Relaxed point defects in Mg4SnGe11Se24 (P2)

Each is one defect in a periodic cell, named by the atoms that it adds and removes. Nearby atoms may have rearranged, and its site needn't be the most stable one. Unless it was free, the lattice is the bulk crystal's, which may come from another functional.

Se in place of one Mg atom (Ge22Mg7Se49Sn2, charge +1, atomic moments summing to 0.7 μB), loosely relaxed in r2SCAN+rVV10:
80
Lattice="12.972 0 -0.8377 1.7329 11.2684 -6.8819 -1.7329 11.2684 6.8819" pbc="T T T"
Se 13.142 12.249 -6.918
Se 9.306 11.928 -5.828
Se 6.164 10.605 -5.392
Se 9.434 8.056 -4.841
Ge 13.721 8.319 -4.463
Ge 9.958 10.248 -4.25
Se 2.37 10.313 -4.268
Mg 13.818 12.512 -4.323
Se 3.021 13.705 -4.347
Ge 11.142 15.863 -4.044
Mg 7.289 6.909 -3.85
Ge 7.356 13.937 -3.862
Se 12.251 10.326 -3.698
Ge 3.585 15.853 -3.677
Ge 4.659 10.243 -3.58
Se 11.688 13.705 -3.376
Se 5.852 4.669 -3.031
Se 5.864 15.94 -3.023
Se 5.147 8.086 -2.842
Se 11.78 6.279 -2.45
Se 11.776 17.526 -2.409
Se 8.549 10.58 -2.338
Se 2.054 5.045 -1.884
Se 5.318 11.88 -1.947
Se 2.037 16.314 -1.918
Se 8.617 3.192 -1.417
Se 8.649 14.427 -1.382
Se 8.009 17.841 -1.252
Se 8.007 6.627 -1.247
Se 2.082 8.822 -0.995
Se 2.148 20.094 -0.908
Se 12.97 9.988 -0.84
Se 1.543 12.18 -0.838
Ge 9.138 1.029 -0.709
Ge 9.151 12.246 -0.718
Ge 10.307 6.659 -0.628
Ge 10.285 17.914 -0.588
Mg 6.488 4.366 -0.42
Ge 6.49 8.625 -0.416
Mg 6.488 15.583 -0.42
Ge 6.489 19.822 -0.417
Ge 2.671 6.663 -0.212
Ge 2.691 17.917 -0.25
Ge 3.839 1.027 -0.127
Ge 3.826 12.242 -0.119
Sn 0.003 3.206 -0.002
Se 11.435 12.185 0.002
Sn 0.006 14.457 -0.001
Mg 0.002 21.382 -0.002
Se 10.829 20.091 0.067
Se 10.892 8.82 0.155
Se 4.971 6.63 0.412
Se 4.968 17.843 0.416
Se 4.327 14.425 0.542
Se 4.36 3.192 0.577
Se 10.924 5.041 1.044
Se 7.657 11.883 1.109
Se 10.941 16.311 1.079
Se 4.431 10.576 1.5
Se 1.196 6.284 1.61
Se 1.198 17.531 1.57
Se 7.829 8.088 2.007
Se 7.125 4.667 2.19
Se 7.112 15.937 2.182
Se 1.291 13.709 2.54
Ge 8.318 10.248 2.741
Se 0.728 10.324 2.849
Ge 9.391 15.849 2.836
Mg 5.688 6.909 3.014
Ge 5.618 13.937 3.021
Ge 1.834 15.868 3.204
Ge 3.019 10.246 3.411
Se 10.608 10.316 3.426
Mg -0.839 12.512 3.485
Se 9.956 13.703 3.508
Ge -0.744 8.321 3.62
Se 3.544 8.055 4.005
Se 6.814 10.608 4.554
Se 3.671 11.923 4.991
Se -0.163 12.246 6.08

Se in place of one Mg atom (Ge22Mg7Se49Sn2, charge -1, atomic moments summing to 0.7 μB), loosely relaxed in r2SCAN+rVV10:
80
Lattice="12.972 0 -0.8377 1.7329 11.2684 -6.8819 -1.7329 11.2684 6.8819" pbc="T T T"
Se 13.152 12.264 -6.852
Se 9.352 11.889 -5.81
Se 6.157 10.612 -5.422
Se 9.472 8.09 -4.841
Ge 13.802 8.407 -4.354
Se 3.025 13.733 -4.35
Se 2.405 10.357 -4.282
Ge 10.05 10.257 -4.181
Ge 11.16 15.869 -4.012
Mg 7.357 6.877 -3.883
Ge 7.405 13.941 -3.789
Ge 3.61 15.91 -3.74
Ge 4.693 10.253 -3.578
Se 12.294 10.32 -3.451
Mg 0.906 12.524 -3.369
Se 11.672 13.697 -3.375
Se 5.821 4.671 -3.041
Se 5.886 15.939 -3.016
Se 5.243 8.085 -2.909
Se 11.747 6.322 -2.369
Se 8.527 10.692 -2.376
Se 11.773 17.556 -2.392
Se 2.04 5.038 -1.906
Se 5.335 11.878 -1.927
Se 2.072 16.309 -1.935
Se 8.611 3.176 -1.421
Se 8.616 14.469 -1.375
Se 7.969 6.561 -1.261
Se 8.026 17.9 -1.232
Se 2.353 8.885 -1.037
Se 2.122 20.132 -0.957
Se 12.925 8.804 -0.836
Se 1.538 12.151 -0.796
Mg 12.967 21.416 -0.838
Ge 9.16 1.033 -0.693
Ge 9.206 12.302 -0.688
Ge 10.224 6.679 -0.524
Ge 10.311 17.947 -0.542
Mg 6.484 4.327 -0.422
Ge 6.482 8.564 -0.428
Mg 6.487 15.683 -0.421
Ge 6.497 19.884 -0.422
Ge 2.739 6.709 -0.322
Ge 2.671 17.948 -0.294
Ge 3.779 12.305 -0.151
Ge 3.82 1.039 -0.144
Sn 0.007 3.195 -0.008
Se 11.446 12.153 -0.041
Sn 0.008 14.358 0.001
Se 10.865 20.121 0.13
Se 10.605 8.859 0.199
Se 4.994 6.574 0.418
Se 4.956 17.905 0.391
Se 4.352 14.477 0.527
Se 4.354 3.187 0.575
Se 10.926 5.014 1.06
Se 7.651 11.878 1.089
Se 10.894 16.29 1.085
Se 1.226 6.33 1.528
Se 4.46 10.699 1.539
Se 1.201 17.56 1.549
Se 7.74 8.084 2.06
Se 7.148 4.662 2.197
Se 7.085 15.929 2.172
Mg 12.074 12.518 2.532
Se 1.305 13.698 2.547
Se 0.7 10.317 2.614
Ge 8.291 10.249 2.737
Ge 5.554 13.943 2.95
Ge 9.361 15.901 2.898
Mg 5.626 6.879 3.038
Ge 1.808 15.874 3.174
Ge 2.941 10.269 3.348
Se 10.579 10.355 3.442
Se 9.952 13.724 3.514
Ge -0.777 8.409 3.561
Se 3.517 8.099 4.006
Se 6.825 10.608 4.58
Se 3.64 11.895 4.983
Se -0.172 12.258 6.015

Se in place of one Sn atom (Ge22Mg8Se49Sn, charge +2), loosely relaxed in r2SCAN+rVV10:
80
Lattice="12.972 0 -0.8377 1.7329 11.2684 -6.8819 -1.7329 11.2684 6.8819" pbc="T T T"
Se 13.168 12.185 -6.914
Se 9.417 11.934 -5.71
Se 6.192 10.568 -5.41
Se 9.484 8.077 -4.825
Se 2.988 13.731 -4.464
Se 2.392 10.285 -4.281
Ge 10.016 10.22 -4.101
Ge 11.176 15.866 -4.04
Mg 7.348 6.912 -3.851
Ge 7.416 13.957 -3.845
Ge 3.561 15.932 -3.741
Ge 4.682 10.247 -3.577
Se 12.317 10.314 -3.463
Ge 0.887 8.311 -3.372
Se 11.72 13.707 -3.373
Mg 0.933 12.493 -3.347
Se 5.841 15.928 -3.054
Se 5.824 4.695 -3.042
Se 5.215 8.097 -2.874
Se 11.799 6.255 -2.354
Se 11.775 17.547 -2.39
Se 8.503 10.609 -2.293
Se 5.261 12.005 -2.047
Se 2.034 4.998 -1.857
Se 2.056 16.314 -1.922
Se 8.607 3.198 -1.405
Se 8.632 14.462 -1.392
Se 8.006 6.605 -1.238
Se 7.992 17.864 -1.243
Se 2.133 8.852 -0.971
Se 2.149 20.101 -1.025
Se 12.932 2.687 -0.85
Se 1.559 12.236 -0.786
Sn 12.962 14.485 -0.829
Ge 9.039 1.03 -0.748
Ge 9.14 12.29 -0.694
Ge 10.288 6.678 -0.554
Ge 10.268 17.944 -0.571
Mg 6.481 4.402 -0.421
Ge 6.489 8.589 -0.414
Mg 6.484 15.623 -0.427
Ge 6.492 19.853 -0.414
Ge 2.687 6.695 -0.286
Ge 2.71 17.957 -0.259
Ge 3.918 1.021 -0.093
Ge 3.837 12.281 -0.146
Mg 0 10.068 -0.004
Se 11.413 12.231 -0.036
Mg 0.001 21.079 0.003
Se 10.844 8.839 0.123
Se 10.823 20.091 0.179
Se 4.968 6.611 0.404
Se 4.985 17.87 0.411
Se 4.363 3.188 0.567
Se 4.344 14.456 0.552
Se 10.944 4.997 1.032
Se 10.924 16.306 1.101
Se 7.717 12.012 1.21
Se 1.188 6.303 1.531
Se 4.477 10.603 1.455
Se 1.189 17.557 1.55
Se 7.757 8.099 2.038
Se 7.15 4.688 2.196
Se 7.124 15.928 2.204
Ge 12.084 8.306 2.524
Mg 12.062 12.469 2.537
Se 1.245 13.724 2.544
Se 0.66 10.306 2.615
Ge 8.288 10.251 2.738
Ge 9.398 15.913 2.902
Mg 5.629 6.901 3.018
Ge 5.546 13.96 2.989
Ge 1.795 15.884 3.207
Ge 2.962 10.214 3.263
Se 10.578 10.275 3.445
Se 9.964 13.698 3.611
Se 3.503 8.079 4.005
Se 6.782 10.569 4.575
Se 3.541 11.937 4.865
Se -0.209 12.16 6.093

Se in place of one Sn atom (Ge22Mg8Se49Sn, charge -2), relaxed in r2SCAN+rVV10:
80
Lattice="12.972 0 -0.8377 1.7329 11.2684 -6.8819 -1.7329 11.2684 6.8819" pbc="T T T"
Se 13.074 12.11 -6.935
Se 9.296 11.838 -5.732
Se 6.221 10.522 -5.359
Se 9.415 8.063 -4.836
Se 2.833 13.979 -4.643
Ge 13.773 8.367 -4.367
Mg 13.764 12.571 -4.391
Se 2.36 10.342 -4.281
Ge 9.977 10.206 -4.109
Ge 11.196 15.964 -4.12
Ge 7.357 13.881 -3.948
Mg 7.33 6.791 -3.844
Ge 3.536 15.991 -3.702
Ge 4.646 10.168 -3.602
Se 12.276 10.323 -3.459
Se 11.684 13.776 -3.388
Se 5.835 15.883 -3.058
Se 5.847 4.613 -3.036
Se 5.195 8.018 -2.879
Se 11.701 6.525 -2.54
Se 11.78 17.573 -2.369
Se 8.539 10.562 -2.238
Se 5.258 11.912 -2.065
Se 2.049 16.293 -1.884
Se 1.993 4.751 -1.626
Se 8.541 3.024 -1.386
Se 8.617 14.408 -1.356
Se 8.038 6.555 -1.227
Se 8.001 17.829 -1.239
Se 2.071 8.776 -1.024
Se 1.53 12.24 -0.897
Se 2.184 20.162 -0.946
Mg 12.969 10.067 -0.843
Mg 12.968 21.329 -0.842
Ge 9.112 0.853 -0.65
Ge 10.365 6.646 -0.58
Ge 9.166 12.266 -0.641
Ge 10.289 17.977 -0.562
Mg 6.475 4.353 -0.429
Ge 6.473 8.5 -0.421
Mg 6.48 15.594 -0.423
Ge 6.485 19.822 -0.412
Ge 2.671 17.979 -0.284
Ge 3.861 0.841 -0.197
Ge 2.571 6.631 -0.249
Ge 3.798 12.262 -0.207
Se 0.002 3.464 -0.004
Sn -0.002 14.485 0.009
Se 11.434 12.238 0.054
Se 10.778 20.163 0.089
Se 10.883 8.794 0.173
Se 4.908 6.55 0.385
Se 4.962 17.831 0.398
Se 4.429 3.011 0.548
Se 4.352 14.398 0.516
Se 10.939 4.794 0.839
Se 10.919 16.308 1.053
Se 7.701 11.913 1.21
Se 4.423 10.548 1.38
Se 1.175 17.578 1.512
Se 1.245 6.532 1.718
Se 7.761 8.024 2.035
Se 7.11 4.619 2.187
Se 7.127 15.883 2.211
Se 1.271 13.793 2.548
Se 0.689 10.321 2.607
Ge 8.318 10.175 2.753
Ge 9.42 15.991 2.863
Mg 5.625 6.8 3.002
Ge 5.613 13.884 3.115
Ge 2.989 10.205 3.257
Ge 1.741 15.988 3.305
Se 10.602 10.348 3.436
Ge -0.812 8.373 3.519
Mg -0.798 12.573 3.544
Se 10.131 13.976 3.786
Se 3.549 8.068 3.999
Se 6.747 10.539 4.51
Se 3.668 11.844 4.876
Se -0.099 12.093 6.085

Se in place of one Sn atom (Ge22Mg8Se49Sn, charge -4), loosely relaxed in r2SCAN+rVV10:
80
Lattice="12.972 0 -0.8377 1.7329 11.2684 -6.8819 -1.7329 11.2684 6.8819" pbc="T T T"
Se 13.176 12.181 -6.935
Se 9.333 11.797 -5.776
Se 6.207 10.312 -5.697
Se 2.77 14.194 -4.9
Se 9.47 7.996 -4.673
Ge 13.818 8.392 -4.419
Mg 13.789 12.544 -4.376
Se 2.408 10.349 -4.338
Ge 9.995 10.197 -4.12
Ge 7.324 13.616 -3.953
Ge 11.074 15.939 -4.026
Ge 4.784 10.308 -3.815
Mg 7.274 6.852 -3.73
Ge 3.575 16.094 -3.696
Se 12.29 10.319 -3.472
Se 11.659 13.754 -3.412
Se 5.86 4.587 -3.065
Se 5.85 15.792 -3.061
Se 5.079 12.476 -2.963
Se 5.255 8.261 -2.794
Se 11.688 6.182 -2.422
Se 8.501 10.646 -2.303
Se 11.767 17.502 -2.298
Se 2.136 16.254 -1.822
Se 1.955 4.774 -1.463
Se 8.66 3.136 -1.311
Se 8.608 14.407 -1.318
Se 8.021 17.783 -1.173
Se 7.982 6.6 -1.131
Se 2.074 20.097 -1.052
Se 2.138 8.857 -1.034
Se 1.612 12.309 -0.952
Mg 12.955 21.373 -0.877
Ge 9.208 0.988 -0.626
Ge 9.163 12.266 -0.638
Ge 10.286 6.646 -0.541
Ge 4.106 11.932 -0.47
Ge 10.297 17.915 -0.476
Mg 6.53 4.292 -0.439
Mg 6.442 15.576 -0.398
Ge 3.813 0.83 -0.279
Ge 6.522 19.773 -0.32
Ge 2.585 6.731 -0.206
Ge 2.667 18.002 -0.248
Ge 6.437 8.572 -0.101
Se 10.894 8.837 0.026
Mg 0.101 10.196 -0.04
Se 11.439 12.199 0.037
Sn 0.047 14.411 -0.015
Se 10.786 20.129 0.099
Se 0.014 4.165 0.193
Se 4.912 6.511 0.412
Se 4.445 14.214 0.488
Se 4.941 17.835 0.516
Se 4.489 2.937 0.572
Se 7.528 11.68 1.017
Se 10.978 5.096 1.164
Se 10.961 16.308 1.173
Se 1.159 17.594 1.517
Se 4.453 10.38 1.653
Se 1.432 6.786 1.875
Se 7.082 4.644 2.208
Se 7.741 7.984 2.175
Se 7.1 15.925 2.202
Ge 12.052 8.335 2.48
Se 0.692 10.279 2.63
Se 1.251 13.826 2.572
Ge 8.245 10.198 2.789
Ge 5.558 13.878 2.821
Ge 9.364 15.694 2.858
Mg 5.564 6.742 3.069
Ge 2.994 10.026 3.383
Se 10.55 10.293 3.388
Se 9.851 13.546 3.401
Ge 1.729 16.026 3.372
Mg -0.806 12.568 3.548
Se 3.516 7.918 4.287
Se 6.776 10.628 4.598
Se 3.603 11.818 4.831
Se -0.184 12.228 6.11

Se in place of one Sn atom (Ge22Mg8Se49Sn, charge +1, atomic moments summing to 0.7 μB), loosely relaxed in r2SCAN+rVV10:
80
Lattice="12.972 0 -0.8377 1.7329 11.2684 -6.8819 -1.7329 11.2684 6.8819" pbc="T T T"
Se 13.152 12.208 -6.963
Se 9.392 11.906 -5.731
Se 6.253 10.552 -5.386
Se 9.489 8.079 -4.824
Se 2.867 13.824 -4.593
Se 2.39 10.299 -4.269
Ge 10.025 10.227 -4.107
Ge 11.126 15.884 -3.993
Mg 7.343 6.916 -3.858
Ge 7.356 13.922 -3.895
Ge 3.516 15.917 -3.763
Ge 4.693 10.23 -3.607
Se 12.327 10.338 -3.475
Ge 0.891 8.327 -3.379
Mg 0.938 12.547 -3.376
Se 11.704 13.714 -3.365
Se 5.809 15.902 -3.083
Se 5.835 4.688 -3.038
Se 5.209 8.083 -2.867
Se 11.752 17.551 -2.355
Se 11.783 6.255 -2.313
Se 8.535 10.61 -2.28
Se 5.269 11.975 -2.058
Se 2.06 16.253 -1.901
Se 2.042 5 -1.839
Se 8.613 3.196 -1.392
Se 8.629 14.456 -1.392
Se 8 6.606 -1.238
Se 7.991 17.869 -1.243
Se 2.127 8.861 -0.972
Se 2.192 20.064 -1.002
Se 12.564 2.862 -0.929
Se 1.563 12.254 -0.805
Sn 12.948 14.481 -0.808
Ge 9.042 1.018 -0.745
Ge 9.17 12.301 -0.683
Ge 10.264 6.705 -0.512
Mg 6.483 15.626 -0.452
Ge 10.26 17.97 -0.542
Mg 6.465 4.376 -0.422
Ge 6.478 8.579 -0.41
Ge 6.462 19.838 -0.42
Ge 2.674 6.706 -0.273
Ge 2.698 17.911 -0.272
Ge 3.911 0.92 -0.164
Ge 3.846 12.267 -0.164
Mg 0.004 10.104 -0.01
Se 11.428 12.252 0.041
Mg 0.08 21.143 0.008
Se 10.858 8.867 0.134
Se 10.863 20.117 0.161
Se 4.961 6.6 0.401
Se 4.979 17.841 0.405
Se 4.382 3.102 0.538
Se 4.372 14.432 0.554
Se 10.905 5.065 1.114
Se 10.901 16.335 1.131
Se 7.726 11.974 1.194
Se 4.492 10.579 1.427
Se 1.181 6.361 1.558
Se 1.197 17.558 1.564
Se 7.768 8.086 2.04
Se 7.116 4.67 2.199
Se 7.109 15.94 2.197
Se 0.698 10.307 2.598
Se 1.277 13.737 2.55
Ge 8.329 10.235 2.739
Ge 9.366 15.945 2.918
Mg 5.633 6.878 3.013
Ge 5.565 13.95 2.996
Ge 1.801 15.901 3.223
Ge 2.997 10.209 3.255
Ge -0.84 8.332 3.375
Se 10.612 10.284 3.458
Mg -0.8 12.461 3.506
Se 9.942 13.714 3.592
Se 3.516 8.061 3.99
Se 6.809 10.561 4.558
Se 3.641 11.878 4.863
Se -0.096 12.06 6.081

Se in place of one Sn atom (Ge22Mg8Se49Sn, charge -1, atomic moments summing to 0.7 μB), relaxed in r2SCAN+rVV10:
80
Lattice="12.972 0 -0.8377 1.7329 11.2684 -6.8819 -1.7329 11.2684 6.8819" pbc="T T T"
Se 13.097 12.129 -6.947
Se 9.309 11.851 -5.733
Se 6.206 10.55 -5.364
Se 9.448 8.055 -4.827
Se 2.847 13.903 -4.636
Mg 13.767 12.543 -4.384
Ge 13.787 8.354 -4.33
Se 2.36 10.321 -4.282
Ge 9.981 10.212 -4.112
Ge 11.135 15.918 -4.042
Mg 7.34 6.832 -3.854
Ge 7.344 13.884 -3.939
Ge 3.538 15.95 -3.734
Ge 4.647 10.185 -3.596
Se 12.279 10.317 -3.458
Se 11.664 13.739 -3.377
Se 5.824 15.882 -3.066
Se 5.863 4.639 -3.042
Se 5.202 8.038 -2.874
Se 11.742 6.401 -2.423
Se 11.749 17.56 -2.376
Se 8.533 10.575 -2.248
Se 5.258 11.932 -2.062
Se 2.042 16.296 -1.92
Se 2.09 4.882 -1.812
Se 8.553 3.052 -1.386
Se 8.613 14.414 -1.365
Se 8.015 6.574 -1.233
Se 7.99 17.829 -1.237
Se 2.088 8.818 -1.017
Se 1.531 12.239 -0.898
Se 2.161 20.139 -0.949
Mg 12.967 10.078 -0.843
Sn 12.967 14.455 -0.837
Mg 12.964 21.315 -0.842
Ge 9.119 0.882 -0.653
Ge 9.162 12.271 -0.645
Ge 10.309 6.67 -0.528
Ge 10.271 17.957 -0.545
Mg 6.478 4.354 -0.424
Ge 6.476 8.539 -0.422
Mg 6.479 15.591 -0.423
Ge 6.483 19.821 -0.417
Ge 2.643 6.668 -0.31
Ge 2.686 17.964 -0.298
Ge 3.845 0.876 -0.19
Ge 3.799 12.265 -0.201
Se 0 3.455 -0.003
Se 11.429 12.241 0.056
Se 10.795 20.135 0.098
Se 10.868 8.824 0.168
Se 4.941 6.574 0.392
Se 4.968 17.832 0.397
Se 4.412 3.045 0.545
Se 4.352 14.406 0.522
Se 10.869 4.897 0.985
Se 10.92 16.297 1.082
Se 7.703 11.939 1.216
Se 4.427 10.568 1.402
Se 1.209 17.565 1.532
Se 1.216 6.405 1.588
Se 7.755 8.045 2.033
Se 7.098 4.64 2.196
Se 7.137 15.88 2.221
Se 1.296 13.745 2.533
Se 0.682 10.315 2.609
Ge 8.313 10.192 2.751
Ge 9.422 15.948 2.896
Mg 5.62 6.835 3.011
Ge 5.621 13.884 3.097
Ge 1.821 15.928 3.206
Ge 2.98 10.209 3.268
Se 10.601 10.324 3.435
Ge -0.832 8.354 3.476
Mg -0.803 12.541 3.539
Se 10.121 13.902 3.795
Se 3.513 8.055 3.989
Se 6.756 10.558 4.52
Se 3.65 11.852 4.886
Se -0.137 12.131 6.109

Se in place of one Ge atom (Ge21Mg8Se49Sn2, charge +2), loosely relaxed in r2SCAN+rVV10:
80
Lattice="12.972 0 -0.8377 1.7329 11.2684 -6.8819 -1.7329 11.2684 6.8819" pbc="T T T"
Se 13.136 12.194 -6.889
Se 9.353 11.893 -5.742
Se 6.191 10.602 -5.386
Se 9.491 8.064 -4.833
Se 3.026 13.7 -4.37
Se 2.39 10.299 -4.273
Ge 10.034 10.226 -4.143
Ge 11.244 15.871 -3.968
Mg 7.353 6.886 -3.86
Se 7.356 14.185 -3.868
Ge 3.464 15.88 -3.757
Ge 4.672 10.22 -3.584
Se 12.316 10.302 -3.456
Ge 0.866 8.329 -3.445
Mg 0.87 12.484 -3.444
Se 11.684 13.693 -3.353
Se 5.848 4.658 -3.067
Se 5.834 16.002 -3.068
Se 5.215 8.061 -2.886
Se 11.795 6.278 -2.423
Se 11.787 17.587 -2.389
Se 8.518 10.607 -2.339
Se 5.35 11.889 -1.987
Se 2.132 4.92 -1.823
Se 2.093 16.252 -1.849
Se 8.589 3.157 -1.384
Se 8.598 14.422 -1.437
Se 8 17.883 -1.259
Se 8.007 6.592 -1.243
Se 2.139 8.821 -0.985
Se 2.121 20.099 -0.97
Sn 12.901 3.163 -0.855
Se 1.574 12.192 -0.834
Mg 12.964 21.301 -0.837
Ge 9.13 1 -0.675
Ge 9.161 12.213 -0.688
Ge 10.301 6.695 -0.598
Ge 10.283 17.943 -0.555
Mg 6.46 4.389 -0.486
Ge 6.471 8.595 -0.477
Mg 6.512 15.659 -0.363
Ge 6.506 19.865 -0.359
Ge 2.691 6.679 -0.287
Ge 3.814 0.938 -0.155
Ge 3.848 12.264 -0.167
Ge 2.674 17.967 -0.242
Mg 0.008 10.034 -0.01
Se 11.429 12.223 -0.019
Sn 0.078 14.43 0.013
Se 10.852 8.83 0.124
Se 10.834 20.086 0.141
Se 4.974 6.615 0.418
Se 4.968 17.864 0.405
Se 4.386 14.423 0.538
Se 4.377 3.148 0.588
Se 10.884 4.98 1.008
Se 10.84 16.181 0.977
Se 7.636 11.863 1.113
Se 1.183 6.325 1.545
Se 4.459 10.599 1.482
Se 1.176 17.55 1.58
Se 7.772 8.069 1.998
Se 7.141 4.725 2.219
Se 7.125 15.925 2.22
Se 1.306 13.689 2.528
Ge 12.103 8.325 2.598
Se 0.646 10.296 2.604
Ge 8.311 10.223 2.763
Ge 9.409 15.859 2.865
Mg 5.621 7.098 3.02
Ge 5.621 13.916 3.017
Ge 1.83 15.863 3.172
Ge 2.926 10.216 3.273
Se 10.593 10.299 3.432
Mg -0.865 12.507 3.44
Se 9.935 13.686 3.513
Se 3.469 8.066 4.046
Se 6.783 10.604 4.558
Se 3.6 11.858 4.922
Se -0.188 12.219 6.061

Se in place of one Ge atom (Ge21Mg8Se49Sn2, charge -2), loosely relaxed in r2SCAN+rVV10:
80
Lattice="12.972 0 -0.8377 1.7329 11.2684 -6.8819 -1.7329 11.2684 6.8819" pbc="T T T"
Se 13.167 12.262 -6.886
Se 6.118 10.374 -5.575
Se 9.372 12.074 -5.57
Se 9.45 8.094 -4.886
Se 2.941 13.879 -4.357
Se 2.444 10.361 -4.256
Ge 9.959 10.246 -4.128
Ge 11.178 16.039 -4.057
Mg 7.353 6.879 -3.858
Se 7.389 13.407 -3.798
Ge 3.511 16.053 -3.669
Ge 4.782 10.264 -3.617
Se 12.284 10.348 -3.469
Ge 0.889 8.417 -3.44
Mg 0.865 12.542 -3.434
Se 11.751 13.871 -3.357
Se 5.736 16.052 -3.086
Se 5.865 4.639 -2.977
Se 5.262 8.11 -2.845
Se 11.755 6.321 -2.475
Se 11.813 17.639 -2.34
Se 8.616 10.344 -2.17
Se 5.383 12.104 -2.19
Se 1.959 16.371 -1.881
Se 2.109 5.037 -1.841
Se 8.438 14.144 -1.609
Se 8.618 3.093 -1.38
Se 7.975 17.805 -1.255
Se 8.037 6.57 -1.241
Se 2.157 8.901 -0.983
Se 2.066 20.118 -0.971
Sn 12.935 3.24 -0.804
Se 1.539 12.269 -0.827
Mg 12.959 21.404 -0.819
Ge 9.146 12.121 -0.652
Ge 9.107 0.91 -0.609
Ge 10.328 6.709 -0.595
Mg 6.375 15.561 -0.553
Ge 10.253 18.011 -0.572
Ge 6.426 19.791 -0.514
Mg 6.563 4.267 -0.306
Ge 2.718 6.755 -0.271
Ge 6.54 8.529 -0.322
Ge 3.887 12.144 -0.257
Ge 3.841 0.901 -0.193
Ge 2.638 17.986 -0.246
Mg 0.018 10.142 -0.018
Se 11.428 12.258 -0.013
Sn 0.05 14.51 -0.037
Se 10.912 8.84 0.132
Se 10.827 20.15 0.148
Se 4.995 6.542 0.405
Se 4.928 17.841 0.408
Se 4.356 14.343 0.534
Se 4.511 2.913 0.752
Se 11.009 5.099 1.046
Se 10.838 16.267 0.977
Se 7.624 11.862 1.143
Se 1.147 6.376 1.488
Se 4.455 10.557 1.517
Se 1.208 17.596 1.63
Se 7.798 8.007 2.081
Se 7.102 15.903 2.119
Se 7.226 4.787 2.222
Se 0.666 10.329 2.613
Se 1.293 13.732 2.569
Ge 8.282 10.196 2.741
Ge 9.376 15.875 2.822
Mg 5.614 6.837 3.018
Ge 5.607 13.913 2.994
Ge 1.854 15.887 3.217
Ge 2.956 10.189 3.312
Ge -0.866 8.355 3.435
Se 10.573 10.328 3.43
Mg -0.866 12.511 3.446
Se 9.939 13.722 3.475
Se 3.43 7.998 3.968
Se 6.793 10.559 4.552
Se 3.616 11.873 4.889
Se -0.185 12.258 6.062

Se in place of one Ge atom (Ge21Mg8Se49Sn2, charge -4), loosely relaxed in r2SCAN+rVV10:
80
Lattice="12.972 0 -0.8377 1.7329 11.2684 -6.8819 -1.7329 11.2684 6.8819" pbc="T T T"
Se 13.182 12.298 -6.911
Se 9.378 12.033 -5.466
Se 6.121 10.739 -5.437
Se 9.519 7.995 -4.871
Se 3.029 13.767 -4.293
Se 2.402 10.331 -4.166
Ge 9.963 10.142 -4.084
Ge 11.149 16.029 -4.12
Mg 7.439 6.726 -3.891
Se 7.358 12.707 -3.683
Ge 3.631 15.921 -3.664
Ge 4.714 10.272 -3.558
Mg 0.873 12.588 -3.452
Se 12.279 10.372 -3.434
Se 11.813 13.934 -3.29
Ge 0.88 8.376 -3.159
Se 5.855 15.955 -3.08
Se 5.851 4.671 -2.994
Se 5.282 8.074 -2.968
Se 11.824 17.824 -2.654
Se 11.88 6.471 -2.161
Se 1.933 5.284 -2.04
Se 8.799 10.089 -2.002
Se 2.005 16.485 -1.988
Se 5.41 11.864 -1.897
Se 8.339 13.926 -1.831
Se 8.569 3.036 -1.397
Se 8.028 17.794 -1.299
Se 8.062 6.589 -1.224
Sn 12.954 3.312 -1.008
Se 2.136 8.954 -0.838
Mg 12.886 10.158 -0.781
Se 1.473 12.223 -0.8
Ge 10.396 17.873 -0.767
Se 2.135 20.221 -0.799
Mg 12.898 21.362 -0.715
Ge 9.104 0.885 -0.567
Ge 9.171 12.033 -0.635
Ge 10.363 6.845 -0.482
Ge 6.483 8.555 -0.507
Mg 6.4 15.56 -0.516
Ge 6.49 19.76 -0.545
Mg 6.569 4.273 -0.299
Ge 2.677 18.027 -0.271
Ge 3.761 1.178 -0.207
Ge 2.661 6.746 -0.245
Ge 3.751 12.148 -0.167
Sn 0.212 14.757 -0.059
Se 11.429 12.338 -0.022
Se 10.697 15.73 0.134
Se 10.888 19.927 0.225
Se 4.223 3.339 0.34
Se 4.957 6.6 0.365
Se 10.851 8.95 0.43
Se 4.949 17.844 0.392
Se 4.277 14.369 0.481
Se 10.942 5.07 0.992
Se 7.696 11.892 1.219
Se 1.198 6.289 1.57
Se 4.44 10.64 1.608
Se 1.199 17.55 1.568
Se 7.7 8.052 2.004
Se 7.112 15.795 2.077
Se 7.16 4.645 2.252
Ge 9.615 16.239 2.513
Mg 12.026 12.567 2.608
Se 1.272 13.738 2.599
Se 0.675 10.375 2.677
Ge 8.272 10.167 2.787
Ge 5.548 13.943 2.908
Mg 5.602 6.786 2.997
Ge 1.838 15.894 3.224
Ge 2.946 10.229 3.397
Se 10.049 13.983 3.426
Ge -0.837 8.413 3.55
Se 10.547 10.341 3.541
Se 3.438 8.019 3.994
Se 6.768 10.526 4.575
Se 3.627 11.866 4.999
Se -0.233 12.238 6.049
